Relaxed structures: Fm-3m BaF2(111) on P21/c As2S3(010)

6 cells of BaF2(111) on 2 of As2S3(010), with [10-1] along [100]; the film is strained by +1.5% and −2.2% in the plane and +0.4% along its normal. The learned potential PET-MAD placed the film on the substrate, for up to three pairs of terminations. DFT then relaxed up to 6 Å on each side of the interface, with the rest of the substrate held and the rest of the film rigid, and the same atoms of each slab alone.

The interface (32 As, 36 Ba, 72 F and 48 S atoms), relaxed in r2SCAN+rVV10:
188
Lattice="4.2578 0 0 -0.1768 22.9432 0 0 0 53.76" pbc="T T F"
S 0.108 9.723 7.319
S 0.019 21.195 7.319
S 0.158 4.653 7.414
S 0.07 16.124 7.414
As 1.598 11.314 7.995
As 1.51 22.785 7.995
As 1.663 3.079 8.095
As 1.574 14.551 8.095
S 2.47 7.175 8.319
S 2.381 18.647 8.319
S 0.378 1.438 9.041
S 0.289 12.909 9.041
As 3.75 8.818 9.297
As 3.661 20.289 9.297
As 3.77 5.612 9.355
As 3.682 17.084 9.355
S 2.23 10.385 9.944
S 2.141 21.856 9.944
S 2.284 4.006 10.069
S 2.195 15.477 10.069
S 2.025 7.484 12.126
S 1.936 18.955 12.126
S 2.08 1.14 12.306
S 1.991 12.611 12.306
As 0.55 5.888 12.856
As 0.462 17.359 12.856
As 0.57 2.692 12.98
As 0.482 14.164 12.98
S 3.926 10.07 13.124
S 3.838 21.542 13.124
S 1.842 4.334 13.959
S 1.753 15.806 13.959
As 2.655 8.428 14.103
As 2.566 19.9 14.103
As 2.724 0.152 14.227
As 2.635 11.623 14.227
S 4.164 6.875 14.777
S 4.076 18.347 14.777
S 4.198 1.748 14.957
S 4.109 13.22 14.957
S -0.028 9.724 16.931
S -0.117 21.195 16.931
S 0.005 4.596 17.111
S -0.084 16.068 17.111
As 1.446 11.32 17.661
As 1.357 22.791 17.661
As 1.515 3.043 17.785
As 1.426 14.515 17.785
S 2.328 7.137 17.928
S 2.239 18.609 17.928
S 0.243 1.401 18.764
S 0.155 12.873 18.764
As 3.599 8.779 18.907
As 3.511 20.251 18.907
As 3.619 5.584 19.031
As 3.531 17.056 19.031
S 2.09 10.332 19.581
S 2.001 21.804 19.581
S 2.145 3.988 19.761
S 2.057 15.46 19.761
S 1.668 18.977 21.796
S 1.961 1.079 21.943
S 1.879 7.584 21.935
S 1.674 12.535 22.036
As 0.453 2.691 22.463
As 0.422 5.91 22.485
As 0.214 17.35 22.494
As 0.179 14.131 22.645
S 3.651 21.526 22.894
S 3.725 10.077 23.065
S 1.73 4.317 23.464
S 1.479 15.785 23.594
As 2.282 19.911 23.789
As 2.603 0.246 23.943
As 2.52 8.36 23.983
As 2.309 11.651 24.025
S 3.756 18.295 24.419
S 4.124 1.85 24.483
S 4.028 6.723 24.496
S 3.753 13.304 24.656
F 3.626 8.334 26.82
F 3.665 0.515 26.884
F 1.628 12.043 26.922
F 1.53 19.733 26.874
F 1.542 4.438 26.985
F 3.679 15.921 26.98
Ba 3.674 3.147 27.698
Ba 1.523 6.963 27.695
Ba 1.555 14.623 27.672
Ba 3.732 10.8 27.767
Ba 3.652 18.419 27.768
Ba 1.395 22.226 27.753
F 1.552 1.821 28.626
F 3.66 5.71 28.622
F 3.692 13.311 28.634
F 1.573 9.475 28.651
F 1.525 17.148 28.664
F 3.555 20.947 28.67
F 3.713 3.16 30.349
F 1.526 14.624 30.346
F 1.554 6.977 30.351
F 3.68 10.799 30.38
F 3.624 18.449 30.402
F 1.441 22.273 30.38
Ba 1.594 1.859 31.28
Ba 3.694 5.681 31.277
Ba 1.552 9.501 31.299
Ba 3.653 13.338 31.278
Ba 1.494 17.142 31.294
Ba 3.579 20.972 31.307
F 3.737 0.558 32.193
F 1.579 4.382 32.193
F 3.678 8.206 32.193
F 1.52 12.029 32.193
F 3.619 15.853 32.193
F 1.461 19.677 32.193
F 1.606 1.867 33.966
F 3.705 5.691 33.966
F 1.547 9.515 33.966
F 3.646 13.339 33.966
F 1.488 17.163 33.966
F 3.587 20.986 33.966
Ba 3.741 0.575 34.864
Ba 1.583 4.399 34.864
Ba 3.682 8.222 34.864
Ba 1.524 12.046 34.864
Ba 3.623 15.87 34.864
Ba 1.465 19.694 34.864
F 3.718 3.107 35.762
F 1.559 6.931 35.762
F 3.659 10.755 35.762
F 1.5 14.579 35.762
F 3.6 18.402 35.762
F 1.442 22.226 35.762
F 3.744 0.592 37.535
F 1.586 4.416 37.535
F 3.685 8.24 37.535
F 1.527 12.064 37.535
F 3.626 15.888 37.535
F 1.468 19.712 37.535
Ba 3.722 3.124 38.434
Ba 1.563 6.948 38.434
Ba 3.663 10.772 38.434
Ba 1.504 14.596 38.434
Ba 3.604 18.419 38.434
Ba 1.445 22.243 38.434
F 1.599 1.832 39.332
F 3.698 5.656 39.332
F 1.54 9.48 39.332
F 3.639 13.304 39.332
F 1.481 17.128 39.332
F 3.58 20.952 39.332
F 3.725 3.142 41.105
F 1.566 6.966 41.105
F 3.666 10.789 41.105
F 1.507 14.613 41.105
F 3.607 18.437 41.105
F 1.448 22.261 41.105
Ba 1.606 1.844 42.015
Ba 3.705 5.668 42.015
Ba 1.547 9.492 42.015
Ba 3.646 13.316 42.015
Ba 1.488 17.139 42.015
Ba 3.587 20.963 42.015
F 3.735 0.547 42.933
F 1.577 4.371 42.933
F 3.676 8.195 42.933
F 1.518 12.018 42.933
F 3.618 15.842 42.933
F 1.459 19.666 42.933
F 1.604 1.862 44.663
F 3.703 5.686 44.663
F 1.545 9.51 44.663
F 3.644 13.334 44.663
F 1.486 17.158 44.663
F 3.586 20.982 44.663
Ba 3.741 0.57 45.582
Ba 1.583 4.394 45.582
Ba 3.682 8.218 45.582
Ba 1.524 12.042 45.582
Ba 3.623 15.866 45.582
Ba 1.465 19.69 45.582
F 3.715 3.106 46.419
F 1.557 6.93 46.419
F 3.656 10.754 46.419
F 1.498 14.578 46.419
F 3.598 18.401 46.419
F 1.439 22.225 46.419

The strained slab of Fm-3m BaF2(111) alone (36 Ba and 72 F atoms), relaxed in r2SCAN+rVV10:
108
Lattice="4.2578 0 0 -0.1768 22.9432 0 0 0 33.6" pbc="T T F"
F 3.745 0.596 7.035
F 1.586 4.42 7.032
F 3.687 8.243 7.033
F 1.529 12.067 7.031
F 3.628 15.892 7.03
F 1.47 19.718 7.034
Ba 3.718 3.133 7.871
Ba 1.563 6.958 7.869
Ba 3.662 10.781 7.869
Ba 1.504 14.606 7.867
Ba 3.602 18.431 7.868
Ba 1.443 22.254 7.872
F 1.598 1.84 8.788
F 3.698 5.663 8.787
F 1.54 9.487 8.788
F 3.641 13.311 8.787
F 1.481 17.133 8.785
F 3.581 20.957 8.788
F 3.724 3.153 10.516
F 1.567 6.977 10.514
F 3.665 10.799 10.516
F 1.509 14.625 10.517
F 3.607 18.449 10.515
F 1.448 22.274 10.516
Ba 1.6 1.855 11.437
Ba 3.698 5.679 11.434
Ba 1.539 9.502 11.434
Ba 3.64 13.326 11.435
Ba 1.481 17.15 11.434
Ba 3.581 20.974 11.436
F 3.736 0.557 12.344
F 1.577 4.381 12.344
F 3.677 8.204 12.344
F 1.518 12.028 12.344
F 3.618 15.852 12.344
F 1.459 19.676 12.344
F 1.604 1.866 14.117
F 3.703 5.69 14.117
F 1.545 9.514 14.117
F 3.644 13.338 14.117
F 1.486 17.162 14.117
F 3.585 20.985 14.117
Ba 3.739 0.574 15.016
Ba 1.581 4.397 15.016
Ba 3.68 8.221 15.016
Ba 1.522 12.045 15.016
Ba 3.622 15.869 15.016
Ba 1.463 19.693 15.016
F 3.716 3.106 15.914
F 1.558 6.93 15.914
F 3.657 10.754 15.914
F 1.499 14.578 15.914
F 3.598 18.401 15.914
F 1.44 22.225 15.914
F 3.743 0.591 17.686
F 1.584 4.415 17.686
F 3.684 8.239 17.686
F 1.525 12.063 17.686
F 3.625 15.887 17.686
F 1.466 19.711 17.686
Ba 3.72 3.123 18.585
Ba 1.561 6.947 18.585
Ba 3.661 10.771 18.585
Ba 1.503 14.595 18.585
Ba 3.602 18.418 18.585
Ba 1.444 22.242 18.585
F 1.597 1.831 19.483
F 3.696 5.655 19.483
F 1.538 9.479 19.483
F 3.637 13.303 19.483
F 1.479 17.127 19.483
F 3.578 20.951 19.483
F 3.723 3.141 21.256
F 1.565 6.965 21.256
F 3.664 10.788 21.256
F 1.506 14.612 21.256
F 3.605 18.436 21.256
F 1.447 22.26 21.256
Ba 1.604 1.843 22.166
Ba 3.703 5.667 22.166
Ba 1.545 9.491 22.166
Ba 3.644 13.315 22.166
Ba 1.486 17.138 22.166
Ba 3.585 20.962 22.166
F 3.733 0.546 23.085
F 1.575 4.37 23.085
F 3.675 8.194 23.085
F 1.516 12.017 23.085
F 3.616 15.841 23.085
F 1.457 19.665 23.085
F 1.602 1.861 24.814
F 3.701 5.685 24.814
F 1.543 9.509 24.814
F 3.643 13.333 24.814
F 1.484 17.157 24.814
F 3.584 20.98 24.814
Ba 3.74 0.569 25.733
Ba 1.581 4.393 25.733
Ba 3.681 8.217 25.733
Ba 1.522 12.041 25.733
Ba 3.622 15.865 25.733
Ba 1.463 19.689 25.733
F 3.713 3.105 26.57
F 1.555 6.929 26.57
F 3.655 10.753 26.57
F 1.496 14.577 26.57
F 3.596 18.4 26.57
F 1.437 22.224 26.57
